Relaxed crystal structures

Tm3CrO6 (R-3), relaxed in r2SCAN:
{"group": "R-3", "cell": {"a": 9.182, "c": 10.505}, "sites": [["Tm", "18f", 0.0429, 0.2676, 0.2019], ["Cr", "3a", 0, 0, 0], ["Cr", "3b", 0, 0, 0.5], ["O", "18f", 0.0282, 0.1851, 0.8847], ["O", "18f", 0.0275, 0.2043, 0.4026]]}

Mg3WO6 (R-3), relaxed in r2SCAN:
{"group": "R-3", "cell": {"a": 8.619, "c": 10.155}, "sites": [["Mg", "18f", 0.0423, 0.2698, 0.2075], ["W", "3a", 0, 0, 0], ["W", "3b", 0, 0, 0.5], ["O", "18f", 0.0211, 0.1862, 0.8859], ["O", "18f", 0.0248, 0.1979, 0.3974]]}
